Relaxed structures: Fm-3m NaCl(110) on P41212 SiO2(100)

3 cells of NaCl(110) on 2 of SiO2(100), with [1-1-2] along [001]; the film is strained by +3.0% and +0.8% in the plane and −1.4% along its normal. The learned potential PET-MAD placed the film on the substrate, for up to three pairs of terminations. DFT then relaxed up to 6 Å on each side of the interface, with the rest of the substrate held and the rest of the film rigid, and the same atoms of each slab alone.

The interface (30 Cl, 30 Na, 64 O and 32 Si atoms), relaxed in r2SCAN+rVV10:
156
Lattice="0 6.8552 0 -9.9073 0 0 0 0 51.2" pbc="T T F"
O -8.771 3.572 6.519
O -3.817 3.572 6.519
O -9.279 6.293 6.998
O -4.325 6.293 6.998
O -6.868 5.474 7.078
O -1.915 5.474 7.078
Si -8.415 4.84 7.282
Si -3.462 4.84 7.282
Si -5.82 6.593 7.324
Si -0.867 6.593 7.324
O -6.242 1.179 7.79
O -1.288 1.179 7.79
O -8.565 4.765 8.939
O -3.611 4.765 8.939
Si -6.471 1.758 9.315
Si -1.517 1.758 9.315
O -8.001 2.177 9.511
O -3.048 2.177 9.511
O -5.515 3.012 9.598
O -0.561 3.012 9.598
Si -8.929 3.47 9.821
Si -3.975 3.47 9.821
O -6.112 0.462 10.223
O -1.158 0.462 10.223
O -8.733 3.877 11.371
O -3.779 3.877 11.371
Si -5.918 0 11.766
Si -0.964 0 11.766
O -9.338 6.405 11.976
O -4.385 6.405 11.976
O -6.862 5.591 12.104
O -1.908 5.591 12.104
Si -8.395 5.141 12.314
Si -3.441 5.141 12.314
O -6.256 1.264 12.71
O -1.303 1.264 12.71
O -8.605 4.691 13.848
O -3.651 4.691 13.848
Si -6.466 1.714 14.243
Si -1.513 1.714 14.243
O -7.999 2.164 14.453
O -3.046 2.164 14.453
O -5.523 2.978 14.581
O -0.569 2.978 14.581
Si -8.943 3.428 14.791
Si -3.989 3.428 14.791
O -6.128 0.45 15.186
O -1.174 0.45 15.186
O -8.733 3.877 16.324
O -3.779 3.877 16.324
Si -5.918 0 16.72
Si -0.964 0 16.72
O -9.338 6.405 16.93
O -4.385 6.405 16.93
O -6.862 5.591 17.058
O -1.908 5.591 17.058
Si -8.395 5.141 17.268
Si -3.441 5.141 17.268
O -6.256 1.264 17.663
O -1.303 1.264 17.663
O -8.605 4.691 18.801
O -3.651 4.691 18.801
Si -6.466 1.714 19.197
Si -1.513 1.714 19.197
O -7.999 2.164 19.407
O -3.046 2.164 19.407
O -5.523 2.978 19.535
O -0.569 2.978 19.535
Si -8.943 3.428 19.745
Si -3.989 3.428 19.745
O -6.144 0.434 20.118
O -1.087 0.423 20.067
O -3.818 3.848 21.299
O -8.738 3.897 21.282
Si -0.969 6.812 21.604
Si -5.889 6.854 21.648
O -1.851 5.475 21.805
O -4.339 6.413 21.772
O -6.842 5.595 22.006
O -9.343 6.426 21.976
Si -3.392 5.164 22.128
Si -8.372 5.151 22.229
O -1.55 1.156 22.491
O -6.196 1.24 22.608
O -3.524 4.889 23.733
O -8.553 4.677 23.787
Si -1.588 1.646 24.047
O -0.531 2.894 24.046
Si -6.281 1.794 24.136
O -5.575 3.297 24.084
O -7.899 2.096 24.341
O -3.081 2.317 24.268
Si -8.968 3.281 24.524
Si -4.05 3.563 24.485
O -1.364 0.511 25.101
O -5.609 0.952 25.266
Na -9.323 6.428 25.531
Na -3.571 0.087 25.737
Cl -9.103 3.696 26.518
Cl -3.994 4.085 26.52
Na -6.132 1.785 27.314
Cl -7.64 6.553 27.51
Cl -4.11 0.877 28.924
Na -2.485 3.169 29.241
Cl -0.948 5.385 29.205
Cl -7.376 3.063 29.335
Na -5.986 5.441 29.254
Na -9.131 0.734 29.366
Na -2.536 6.544 31.041
Na -5.78 1.954 31.149
Cl -0.9 1.975 31.106
Na -9.137 4.279 31.066
Cl -4.19 4.282 31.059
Cl -7.454 6.551 31.248
Na -9.123 0.837 33.09
Cl -4.169 0.837 33.09
Cl -7.471 3.122 33.09
Na -2.518 3.122 33.09
Na -5.82 5.407 33.09
Cl -0.867 5.407 33.09
Na -5.82 1.979 35.025
Cl -0.867 1.979 35.025
Na -9.123 4.264 35.025
Cl -4.169 4.264 35.025
Cl -7.471 6.549 35.025
Na -2.518 6.549 35.025
Na -9.123 0.837 36.959
Cl -4.169 0.837 36.959
Cl -7.471 3.122 36.959
Na -2.518 3.122 36.959
Na -5.82 5.407 36.959
Cl -0.867 5.407 36.959
Na -5.82 1.979 38.894
Cl -0.867 1.979 38.894
Na -9.123 4.264 38.894
Cl -4.169 4.264 38.894
Cl -7.471 6.549 38.894
Na -2.518 6.549 38.894
Na -9.126 0.838 40.798
Cl -4.168 0.838 40.843
Cl -7.471 3.123 40.843
Na -2.522 3.123 40.798
Na -5.824 5.408 40.798
Cl -0.866 5.408 40.843
Na -5.816 1.983 42.84
Cl -0.867 1.982 42.751
Na -9.119 4.268 42.84
Cl -4.17 4.267 42.751
Cl -7.472 6.552 42.751
Na -2.514 6.553 42.84
Na -9.124 0.842 44.519
Na -2.519 3.127 44.519
Na -5.822 5.412 44.519
Cl -4.168 0.838 44.711
Cl -7.47 3.123 44.711
Cl -0.865 5.408 44.711

The strained slab of Fm-3m NaCl(110) alone (30 Cl and 30 Na atoms), relaxed in r2SCAN+rVV10:
60
Lattice="0 6.8552 0 -9.9073 0 0 0 0 30.72" pbc="T T F"
Cl -0.866 1.982 6.638
Cl -4.168 4.266 6.639
Cl -7.47 6.551 6.638
Na -5.826 1.978 6.831
Na -9.124 4.27 6.828
Na -2.522 6.551 6.828
Na -9.122 0.84 8.504
Na -2.516 3.124 8.506
Na -5.818 5.411 8.506
Cl -4.168 0.842 8.603
Cl -7.472 3.126 8.602
Cl -0.867 5.412 8.602
Cl -0.864 1.984 10.515
Cl -4.166 4.269 10.514
Cl -7.469 6.552 10.514
Na -5.818 1.985 10.558
Na -9.122 4.269 10.557
Na -2.515 6.555 10.556
Na -9.118 0.842 12.46
Cl -4.165 0.842 12.46
Cl -7.467 3.127 12.46
Na -2.514 3.127 12.46
Na -5.816 5.412 12.46
Cl -0.863 5.412 12.46
Na -5.816 1.984 14.395
Cl -0.863 1.984 14.395
Na -9.118 4.269 14.395
Cl -4.165 4.269 14.395
Cl -7.467 6.554 14.395
Na -2.514 6.554 14.395
Na -9.118 0.842 16.33
Cl -4.165 0.842 16.33
Cl -7.467 3.127 16.33
Na -2.514 3.127 16.33
Na -5.816 5.412 16.33
Cl -0.863 5.412 16.33
Na -5.816 1.984 18.265
Cl -0.863 1.984 18.265
Na -9.118 4.269 18.265
Cl -4.165 4.269 18.265
Cl -7.467 6.554 18.265
Na -2.514 6.554 18.265
Na -9.122 0.842 20.168
Cl -4.164 0.842 20.214
Cl -7.467 3.127 20.214
Na -2.518 3.128 20.168
Na -5.82 5.413 20.168
Cl -0.862 5.413 20.214
Cl -0.863 1.987 22.122
Cl -4.165 4.272 22.122
Cl -7.468 6.558 22.122
Na -5.812 1.988 22.211
Na -9.115 4.273 22.211
Na -2.51 6.559 22.211
Na -9.12 0.847 23.89
Na -2.516 3.132 23.89
Na -5.818 5.417 23.89
Cl -4.164 0.842 24.082
Cl -7.466 3.128 24.082
Cl -0.861 5.413 24.082
